Relaxed structures from a DFT study of these cases:
- Al on Ga's site with added H near the interface of amorphous SiO2 on amorphous InGaZnO4 (model 2)
- Al on Ga's site near the interface of amorphous SiO2 on amorphous InGaZnO4 (model 2)

They can include metastable forms and reference structures, such as a clean host or a free molecule. Learned potentials proposed many of the starting structures, and made any amorphous part.

A periodic cell (AlGa19HIn20O150Si35Zn20, charge +1), relaxed in r2SCAN:
246
Lattice="11 0 0 0 11 0 0 0 26.7144" pbc="T T T"
In 8.419 5.799 0.09
In 0.008 9.037 0.058
Zn 9.047 1.168 0.247
O 7.016 1.46 0.168
O 3.538 9.054 0.152
O 7.271 3.957 0.534
Zn 10.759 3.523 0.586
O 6.723 6.913 0.744
O 6.809 9.487 0.909
Zn 5.912 0.176 0.964
O 9.758 10.55 1.007
Ga 2.566 10.511 1.105
Zn 2.678 7.563 1.233
O 9.742 7.809 1.281
Zn 2.39 2.534 1.706
O 3.973 6.243 1.681
O 4.252 0.05 1.792
O 9.593 2.431 1.825
O 1.457 9.169 1.817
O 1.063 4.075 1.982
O 9.105 5.329 2.099
O 1.648 0.841 2.16
Zn 10.727 6.57 2.337
In 8.502 9.228 2.262
Zn 10.595 0.705 2.446
In 7.908 3.446 2.577
In 5.735 6.665 2.589
O 3.544 3.307 2.974
O 1.497 6.827 2.965
In 2.849 5.228 3.152
O 6.633 2 3.36
O 7.487 7.647 3.453
Ga 4.59 10.261 3.457
O 6.771 5.069 3.637
Ga 1.647 8.593 3.637
O 8.954 10.795 3.568
In 0.031 3.575 3.704
O 3.556 8.755 3.703
Ga 8.506 5.991 3.83
O 6.386 10.186 3.777
Zn 4.849 2.389 4
Zn 1.939 0.824 4.251
O 0.186 1.634 4.254
Ga 7.382 0.672 4.431
O 9.169 4.076 4.421
O 4.456 6.245 4.404
O 10.072 6.767 4.418
O 3.877 0.628 4.482
O 0.933 10.014 4.62
O 1.553 4.597 5.038
Zn 10.117 0.111 5.143
Zn 6.942 8.699 5.124
Ga 5.756 5.145 5.325
Ga 3.746 7.716 5.432
O 4.605 3.627 5.596
O 1.811 7.793 5.553
O 8.649 1.335 5.664
In 0.32 6.26 6
O 5.042 9.017 5.966
Ga 2.789 3.579 6.079
O 6.703 6.754 6.094
O 6.19 0.949 6.233
O 8.32 9.506 6.234
O 2.367 1.779 6.295
In 9.061 3.23 6.432
O 7.08 4.238 6.409
In 4.311 0.068 6.491
Ga 1.091 9.488 6.463
O 10.986 10.988 6.923
O 4.06 6.649 6.994
O 9.611 5.284 7.116
Zn 6.159 2.69 7.232
Zn 7.872 0.337 7.285
Ga 7.804 5.831 7.269
O 2.69 9.898 7.272
Ga 0.883 1.492 7.422
O 10.875 3.02 7.537
Zn 5.619 7.755 7.463
O 10.841 8.435 7.546
Al 9.057 8.846 7.662
O 2.822 4.056 7.856
O 1.196 6.149 7.989
O 8.017 2.217 8.141
Ga 3.031 5.876 8.253
O 8.378 7.376 8.346
O 4.43 0.643 8.578
Zn 0.018 4.627 8.648
Zn 3.304 2.445 8.827
O 8.389 10.039 8.842
O 5.412 3.089 8.977
O 7.077 5.375 8.991
O 5.435 8.73 9.035
O 1.642 1.335 9.109
Ga 0.695 7.784 9.13
In 3.584 9.74 9.155
O 2.531 7.861 9.593
Ga 8.535 2.613 9.835
O 4.101 5.774 9.789
Ga 8.62 6.087 9.807
Ga 5.606 4.678 9.869
O 10.551 6.479 9.897
O 9.922 1.456 10.193
Zn 9.716 10.558 10.167
O 9.242 4.3 10.311
In 6.981 8.973 10.344
In 5.276 1.412 10.394
Ga 0.657 1.962 10.502
O 0.098 9.162 10.451
O 3.65 2.686 10.799
O 0.944 3.79 10.829
H 10.795 6.437 10.907
O 3.379 10.587 11.039
O 7.281 2.096 11.136
Ga 3.676 7.106 11.111
O 8.042 7.179 11.18
O 5.965 10.65 11.312
Ga 2.662 3.932 11.62
O 5.954 4.796 11.684
O 8.551 9.809 11.666
In 1.516 10.045 11.749
O 5.343 7.88 11.816
Zn 10.383 4.495 11.974
O 0.856 1.051 12.087
O 2.947 5.698 12.213
O 2.75 8.274 12.327
O 10.824 6.4 12.356
In 9.621 8.15 12.384
In 7.431 0.401 12.59
Zn 6.929 3.424 12.623
In 6.725 6.434 12.736
In 4.378 9.693 12.721
Zn 1.454 7.04 13.156
O 2.571 3.422 13.394
O 0.327 8.975 13.422
O 8.117 4.725 13.511
O 6.116 1.976 13.559
O 10.362 3.48 13.678
O 2.406 10.518 13.803
O 8.936 0.763 13.866
In 0.981 2.058 13.872
O 8.212 7.517 13.88
O 5.65 10.571 14.124
In 3.454 5.077 14.241
O 5.281 6.218 14.36
Si 1.142 9.87 14.548
Si 9.159 4.099 14.619
Si 5.576 1.065 14.793
O 0.134 0.078 14.996
O 2.128 6.527 15.042
Si 9.49 0.011 15.149
O 4.095 1.511 15.261
O 8.946 9.506 15.288
Si 8.159 8.113 15.392
O 8.295 3.044 15.482
O 4.019 8.22 15.577
O 1.609 2.499 15.721
O 9.817 5.089 15.742
Si 5.293 7.223 15.67
O 6.58 8.162 15.755
O 1.468 8.963 15.831
O 6.562 1.186 16.083
O 3.865 3.994 16.143
Si 2.52 7.765 16.054
Si 3.126 2.433 16.155
O 9.148 0.774 16.52
Si 7.963 1.867 16.537
O 8.841 7.285 16.576
O 5.108 6.209 16.916
Si 9.376 5.862 17.111
Si 4.648 4.746 17.424
O 2.579 7.476 17.625
O 3.142 1.985 17.686
O 5.909 3.884 17.861
O 8.213 5.072 17.902
O 7.967 2.426 18.044
O 10.548 6.162 18.176
O 0.737 0.793 18.413
Si 7.386 3.842 18.54
O 3.634 4.852 18.646
Si 2 1.782 18.809
Si 2.582 7.917 19.191
O 1.382 3.198 19.276
O 9.856 9.784 19.263
O 2.993 9.459 19.432
Si 10.851 0.054 19.573
Si 10.855 6.556 19.732
O 1.128 7.542 19.757
O 2.885 1.083 19.973
O 3.647 7.05 20.021
O 7.369 3.888 20.144
Si 3.798 5.458 20.155
O 9.935 1.144 20.368
O 9.689 7.435 20.447
O 0.13 5.163 20.529
Si 2.562 10.598 20.519
Si 9.288 8.999 20.616
O 0.965 10.494 20.621
Si 1.258 4 20.678
O 5.261 5.246 20.726
O 2.661 4.74 21.036
O 7.698 9.058 20.976
Si 6.492 4.461 21.387
Si 9.398 0.599 21.809
O 0.99 2.873 21.804
O 9.827 9.986 21.845
O 7.776 0.55 21.904
O 3.201 10.47 21.968
Si 7.244 10.024 22.233
O 5.871 3.253 22.255
O 7.342 5.487 22.264
O 5.654 9.882 22.327
O 10.044 1.521 22.962
Si 4.4 10.613 23.02
Si 0.467 2.269 23.199
O 4.867 1.111 23.386
O 9.629 4.998 23.403
O 8.823 7.415 23.372
Si 8.268 5.89 23.526
Si 5.314 2.635 23.62
O 7.848 9.745 23.721
O 1.396 1.221 24.038
O 3.966 3.378 24.192
O 0.477 3.485 24.249
O 0.955 6.014 24.283
Si 8.88 8.678 24.386
O 3.884 9.919 24.376
Si 10.787 4.907 24.5
O 6.472 2.817 24.754
O 3.231 7.35 24.817
O 10.318 9.187 24.841
O 7.566 5.641 24.931
Si 2.067 6.378 25.401
Si 4.011 8.665 25.375
O 5.595 8.337 25.453
Si 1.226 1.266 25.663
Si 3.481 3.532 25.724
O 8.174 8.19 25.796
O 2.76 4.962 25.929
O 10.246 4.927 26.052
O 10.807 1.831 26.211
O 2.405 2.359 26.261
O 1.547 10.805 26.271
Si 6.392 2.917 26.375
Si 6.749 8.258 26.548
O 1.31 7.152 26.605
O 4.784 3.189 26.677

A periodic cell (AlGa19HIn20O150Si35Zn20, charge +1), relaxed in r2SCAN:
246
Lattice="11 0 0 0 11 0 0 0 26.7144" pbc="T T T"
In 8.284 5.68 0.008
O 1.295 6.989 0.058
In 10.988 9.12 0.105
Zn 8.965 1.142 0.242
O 6.953 1.376 0.183
O 3.552 9.117 0.169
O 7.212 3.884 0.54
Zn 10.659 3.444 0.575
O 6.671 6.859 0.716
O 6.829 9.438 0.915
Zn 5.876 0.086 1.02
O 9.736 10.585 1.031
Ga 2.54 10.575 1.151
Zn 2.74 7.662 1.273
O 9.855 7.867 1.369
Zn 2.304 2.622 1.703
Zn 0.002 6.316 1.652
O 3.946 6.286 1.729
O 9.492 2.404 1.788
O 1.485 9.179 1.825
O 4.222 0.057 1.859
O 0.931 4.173 1.924
O 9.111 5.366 2.003
O 1.608 0.904 2.17
In 8.535 9.239 2.279
Zn 10.532 0.77 2.493
In 7.9 3.467 2.613
In 5.736 6.684 2.597
O 3.394 3.367 3.047
O 1.342 6.786 3.016
In 2.845 5.341 3.267
O 6.592 2.068 3.431
O 7.492 7.665 3.408
Ga 4.546 10.252 3.527
O 6.8 5.106 3.61
O 8.906 10.858 3.558
Ga 8.578 6.055 3.697
Ga 1.551 8.546 3.651
O 3.483 8.754 3.744
In 0.141 3.641 3.783
O 6.359 10.211 3.783
Zn 4.768 2.427 4.005
Zn 1.906 0.847 4.301
O 0.148 1.676 4.261
O 9.254 4.229 4.376
O 4.47 6.29 4.431
O 3.861 0.645 4.526
Ga 7.341 0.71 4.47
O 0.89 10.007 4.618
O 9.841 7.012 4.744
O 1.534 4.695 5.124
H 9.408 7.846 5.109
Zn 6.915 8.697 5.121
Zn 10.07 0.03 5.165
Ga 5.785 5.162 5.313
Ga 3.715 7.757 5.475
O 4.592 3.679 5.597
O 1.768 7.772 5.57
O 8.667 1.347 5.688
O 5.07 9.038 5.95
O 8.645 9.136 5.9
Ga 2.788 3.65 6.148
O 6.64 6.744 6.134
In 0.294 6.326 6.244
O 6.237 0.961 6.267
O 2.362 1.843 6.267
In 9.099 3.296 6.397
O 7.104 4.241 6.359
In 4.348 0.086 6.535
Ga 1.097 9.487 6.484
O 0.014 10.992 6.921
O 3.958 6.727 7.041
O 9.593 5.314 7.137
O 2.724 9.878 7.241
Zn 6.17 2.753 7.251
Ga 7.783 5.835 7.296
Zn 7.933 0.547 7.39
Ga 0.904 1.507 7.41
O 10.922 3.051 7.444
Zn 5.58 7.752 7.495
O 10.875 8.352 7.499
Al 9.097 8.816 7.55
O 2.827 4.146 7.905
O 8.065 2.383 8.139
O 1.087 6.102 8.262
O 8.303 7.436 8.312
Ga 2.991 5.985 8.387
O 4.419 0.651 8.589
O 8.479 10.136 8.57
Zn 0.096 4.464 8.788
Zn 3.346 2.52 8.858
O 5.415 3.095 8.988
O 7.194 5.304 9.029
O 5.44 8.801 9.016
O 1.678 1.437 9.083
In 3.536 9.745 9.178
Ga 0.668 7.847 9.261
O 2.585 7.785 9.57
Ga 8.612 2.744 9.837
O 4.201 5.802 9.808
Ga 8.73 6.209 9.79
Ga 5.678 4.678 9.902
O 0.495 9.605 10.037
Zn 9.807 10.57 9.952
O 9.95 1.509 10.142
O 9.484 4.417 10.175
O 10.34 7.087 10.265
In 5.281 1.38 10.43
In 6.933 8.9 10.4
Ga 0.685 1.98 10.507
O 3.684 2.663 10.83
O 1.024 3.823 10.781
O 7.355 2.173 11.097
Ga 3.697 7.104 11.14
O 3.481 10.604 11.066
O 7.878 7.109 11.174
O 6.076 10.658 11.314
O 8.689 9.74 11.44
Ga 2.721 3.928 11.638
O 5.923 4.75 11.733
In 1.557 10.131 11.742
O 5.322 7.902 11.844
Zn 10.565 4.69 11.928
O 0.903 1.119 12.095
O 2.981 5.693 12.217
In 9.659 7.963 12.234
O 2.715 8.274 12.304
In 7.636 0.414 12.422
Zn 6.919 3.399 12.682
In 6.7 6.406 12.781
In 4.368 9.67 12.784
O 10.773 6.314 12.866
Zn 1.462 7.047 13.176
O 0.289 9.088 13.281
O 2.566 3.428 13.403
O 6.184 1.838 13.475
O 8.077 4.751 13.537
O 10.331 3.471 13.596
O 9.004 0.705 13.825
O 8.162 7.61 13.81
O 2.433 10.506 13.798
In 0.939 2.106 13.892
O 5.605 10.478 14.193
In 3.458 5.071 14.254
O 5.269 6.225 14.389
Si 1.13 9.861 14.479
Si 9.173 4.103 14.577
Si 5.611 0.997 14.752
O 0.171 0.077 15.004
O 2.167 6.495 15.069
Si 9.528 10.983 15.14
O 4.152 1.544 15.217
O 8.975 9.495 15.343
O 8.291 3.024 15.409
Si 8.166 8.111 15.351
O 4.019 8.239 15.597
O 1.637 2.485 15.728
Si 5.293 7.239 15.694
O 1.425 8.904 15.736
O 9.856 5.003 15.76
O 6.598 8.147 15.784
O 6.594 1.155 16.043
Si 2.516 7.761 16.04
Si 3.161 2.414 16.133
O 3.874 3.987 16.144
O 9.188 0.795 16.483
Si 7.983 1.862 16.484
O 8.861 7.225 16.487
O 5.087 6.223 16.939
Si 9.394 5.832 17.081
Si 4.649 4.745 17.417
O 2.545 7.503 17.618
O 3.167 1.948 17.666
O 5.916 3.886 17.838
O 8.227 5.071 17.907
O 7.98 2.425 17.993
O 10.549 6.17 18.162
O 0.745 0.78 18.415
Si 7.393 3.829 18.506
O 3.636 4.827 18.646
Si 2.021 1.766 18.786
Si 2.576 7.91 19.185
O 1.4 3.178 19.266
O 9.868 9.771 19.275
O 2.983 9.45 19.434
Si 10.855 0.05 19.574
Si 10.855 6.54 19.718
O 1.134 7.519 19.776
O 2.897 1.075 19.965
O 3.655 7.04 20
O 7.348 3.836 20.114
Si 3.796 5.448 20.143
O 9.923 1.129 20.371
O 0.121 5.139 20.51
O 9.697 7.419 20.455
Si 2.563 10.594 20.512
Si 9.302 8.982 20.623
O 0.966 10.507 20.637
Si 1.259 3.988 20.66
O 5.251 5.226 20.734
O 2.652 4.741 21.03
O 7.712 9.032 20.998
Si 6.496 4.436 21.355
Si 9.396 0.583 21.813
O 0.992 2.872 21.804
O 7.775 0.52 21.939
O 9.833 9.973 21.859
O 3.215 10.452 21.955
O 7.387 5.474 22.183
O 5.892 3.254 22.277
Si 7.258 9.988 22.258
O 5.668 9.833 22.358
O 10.037 1.522 22.96
Si 4.405 10.581 23.011
Si 0.463 2.263 23.191
O 4.877 1.08 23.368
O 9.635 4.967 23.404
O 8.847 7.378 23.379
Si 8.268 5.858 23.473
Si 5.315 2.603 23.615
O 7.86 9.7 23.75
O 1.376 1.201 24.038
O 3.955 3.325 24.197
O 0.485 3.474 24.259
O 0.939 6.007 24.371
Si 8.891 8.629 24.406
O 3.861 9.893 24.363
Si 10.777 4.885 24.514
O 6.45 2.76 24.777
O 7.497 5.581 24.84
O 3.171 7.353 24.94
O 10.323 9.144 24.878
Si 4 8.678 25.399
Si 2.058 6.316 25.496
O 5.583 8.334 25.461
Si 1.178 1.246 25.657
Si 3.461 3.466 25.723
O 8.176 8.102 25.805
O 2.783 4.908 25.954
O 10.198 4.906 26.061
O 10.744 1.794 26.181
O 2.348 2.338 26.267
O 1.513 10.797 26.295
Si 6.34 2.827 26.392
Si 6.747 8.221 26.547
O 4.737 3.095 26.697

A periodic cell (AlGa19HIn20O150Si35Zn20, charge +1), relaxed in HSE06:
246
Lattice="11 0 0 0 11 0 0 0 26.7144" pbc="T T T"
O 1.321 6.972 0.049
O 3.56 9.129 0.133
In 10.986 9.145 0.103
Zn 8.953 1.139 0.218
O 6.929 1.351 0.16
O 7.195 3.853 0.537
Zn 10.649 3.444 0.577
O 6.69 6.835 0.704
O 6.841 9.405 0.912
Zn 5.856 0.032 0.961
O 9.733 10.593 1.02
Ga 2.542 10.586 1.145
Zn 2.762 7.673 1.243
O 9.899 7.904 1.395
Zn 0.022 6.332 1.641
Zn 2.303 2.644 1.715
O 9.457 2.398 1.753
O 3.974 6.318 1.75
O 1.512 9.18 1.814
O 4.229 0.033 1.855
O 0.91 4.161 1.934
O 9.103 5.376 1.977
O 1.625 0.915 2.162
In 8.553 9.245 2.272
Zn 10.526 0.797 2.476
In 7.909 3.469 2.615
In 5.767 6.684 2.591
O 1.37 6.792 3.014
O 3.394 3.401 3.055
In 2.878 5.373 3.278
O 7.504 7.67 3.392
O 6.602 2.095 3.452
Ga 4.551 10.271 3.536
O 8.905 10.857 3.546
O 6.818 5.118 3.609
Ga 1.579 8.555 3.643
Ga 8.593 6.059 3.674
In 0.173 3.662 3.81
O 3.498 8.773 3.768
O 6.357 10.223 3.809
Zn 4.767 2.445 4.019
O 0.151 1.694 4.231
Zn 1.905 0.85 4.304
O 9.27 4.223 4.35
O 4.489 6.31 4.437
O 3.869 0.654 4.545
Ga 7.347 0.719 4.458
O 0.909 10.007 4.609
O 9.842 6.999 4.744
O 1.542 4.719 5.132
H 9.412 7.835 5.103
Zn 6.93 8.697 5.12
Zn 10.078 0.033 5.152
Ga 5.803 5.179 5.313
Ga 3.731 7.771 5.486
O 4.601 3.712 5.598
O 1.779 7.784 5.569
O 8.667 1.351 5.675
O 8.674 9.111 5.88
O 5.088 9.043 5.972
O 6.643 6.744 6.146
Ga 2.801 3.678 6.153
In 0.306 6.356 6.24
O 6.238 0.978 6.282
O 2.35 1.883 6.256
In 9.091 3.297 6.372
O 7.123 4.251 6.356
In 4.377 0.078 6.547
Ga 1.12 9.501 6.478
O 0.048 0.007 6.893
O 9.61 5.311 7.113
O 3.948 6.756 7.059
O 2.743 9.893 7.249
Zn 6.181 2.772 7.26
Ga 7.803 5.842 7.291
Zn 7.942 0.566 7.383
Ga 0.908 1.528 7.401
O 10.896 3.048 7.422
Zn 5.583 7.754 7.514
O 10.899 8.369 7.498
Al 9.117 8.82 7.534
O 2.844 4.169 7.906
O 8.073 2.399 8.139
O 1.078 6.112 8.258
O 8.338 7.431 8.288
Ga 2.982 6.003 8.398
O 8.515 10.15 8.525
O 4.413 0.657 8.601
Zn 0.013 4.501 8.722
Zn 3.33 2.543 8.878
O 5.423 3.115 8.999
O 7.176 5.346 9.023
O 5.443 8.809 9.039
O 1.656 1.477 9.082
In 3.542 9.744 9.184
Ga 0.654 7.86 9.269
O 2.567 7.793 9.584
Ga 8.614 2.747 9.838
O 4.195 5.824 9.82
Ga 8.708 6.239 9.793
Ga 5.673 4.704 9.905
Zn 9.774 10.565 9.955
O 0.466 9.605 10.065
O 9.938 1.51 10.168
O 9.472 4.431 10.157
O 10.317 7.106 10.268
In 5.292 1.405 10.41
Ga 0.671 1.984 10.523
In 6.854 8.892 10.49
O 3.703 2.677 10.843
O 1.018 3.808 10.836
O 7.354 2.177 11.098
O 3.446 10.566 11.071
Ga 3.671 7.103 11.162
O 7.853 7.113 11.191
O 6.046 10.694 11.324
O 8.638 9.735 11.442
Ga 2.715 3.913 11.667
O 5.941 4.764 11.732
In 1.531 10.127 11.75
Zn 10.561 4.692 11.93
O 5.298 7.911 11.875
O 0.904 1.12 12.109
O 2.983 5.68 12.235
In 9.634 7.97 12.235
O 2.693 8.264 12.323
In 7.618 0.426 12.419
Zn 6.903 3.398 12.689
In 6.692 6.398 12.806
In 4.319 9.677 12.801
O 10.746 6.327 12.851
Zn 1.433 7.05 13.2
O 0.268 9.087 13.284
O 2.57 3.432 13.433
O 6.191 1.829 13.489
O 10.316 3.457 13.606
O 8.056 4.729 13.582
O 8.143 7.604 13.82
O 2.405 10.499 13.803
O 8.952 0.635 13.854
In 0.937 2.117 13.896
O 5.554 10.48 14.195
In 3.444 5.08 14.271
O 5.255 6.224 14.403
Si 1.104 9.857 14.483
Si 9.165 4.077 14.599
Si 5.599 0.992 14.756
O 0.145 0.065 15.012
O 2.155 6.497 15.075
O 4.152 1.565 15.216
Si 9.507 10.941 15.165
O 8.311 2.987 15.439
Si 8.151 8.084 15.367
O 8.998 9.44 15.384
O 4.005 8.234 15.603
O 1.634 2.468 15.73
Si 5.279 7.239 15.704
O 1.412 8.898 15.734
O 9.862 4.978 15.771
O 6.581 8.149 15.787
O 6.579 1.133 16.047
Si 2.504 7.762 16.044
Si 3.157 2.42 16.135
O 3.857 3.996 16.156
O 9.158 0.744 16.507
Si 7.968 1.824 16.499
O 8.802 7.162 16.496
O 5.072 6.226 16.946
Si 9.398 5.8 17.092
Si 4.654 4.744 17.418
O 2.533 7.499 17.617
O 3.171 1.948 17.663
O 5.939 3.896 17.794
O 8.278 5.014 17.947
O 7.95 2.38 18.009
O 10.558 6.183 18.149
O 0.759 0.782 18.415
Si 7.391 3.797 18.507
O 3.674 4.809 18.67
Si 2.033 1.763 18.787
Si 2.58 7.904 19.181
O 1.418 3.173 19.273
O 9.888 9.772 19.261
O 2.988 9.443 19.421
Si 10.871 0.048 19.568
Si 10.863 6.539 19.706
O 1.146 7.507 19.779
O 2.915 1.065 19.954
O 3.665 7.04 19.988
O 7.304 3.813 20.109
Si 3.803 5.452 20.157
O 9.935 1.125 20.358
O 9.711 7.423 20.438
O 0.12 5.133 20.488
Si 2.577 10.587 20.498
Si 9.317 8.984 20.602
O 0.982 10.507 20.629
Si 1.262 3.992 20.657
O 5.241 5.241 20.784
O 2.644 4.757 21.03
O 7.73 9.034 20.972
Si 6.489 4.427 21.361
Si 9.409 0.579 21.796
O 0.995 2.884 21.805
O 9.844 9.972 21.837
O 7.792 0.514 21.924
O 3.239 10.438 21.933
O 7.408 5.453 22.168
Si 7.282 9.982 22.238
O 5.894 3.243 22.28
O 5.695 9.828 22.334
O 10.045 1.518 22.942
Si 4.428 10.566 22.986
Si 0.463 2.265 23.185
O 4.889 1.063 23.355
O 9.644 4.97 23.399
O 8.849 7.369 23.37
Si 8.276 5.851 23.46
Si 5.315 2.585 23.608
O 7.883 9.691 23.729
O 1.372 1.205 24.033
O 3.953 3.299 24.184
O 0.476 3.468 24.256
O 3.89 9.867 24.329
O 0.948 5.994 24.37
Si 8.9 8.616 24.396
Si 10.779 4.882 24.512
O 6.443 2.749 24.772
O 7.497 5.572 24.818
O 3.182 7.343 24.923
O 10.328 9.123 24.881
Si 4.014 8.665 25.377
Si 2.073 6.307 25.483
O 5.592 8.313 25.463
Si 1.175 1.256 25.651
Si 3.462 3.455 25.706
O 8.184 8.093 25.792
O 2.809 4.906 25.933
O 10.189 4.904 26.05
O 10.744 1.796 26.173
O 2.342 2.346 26.256
O 1.512 10.811 26.292
Si 6.326 2.802 26.385
Si 6.762 8.196 26.539
O 4.728 3.078 26.684
In 8.26 5.624 26.699
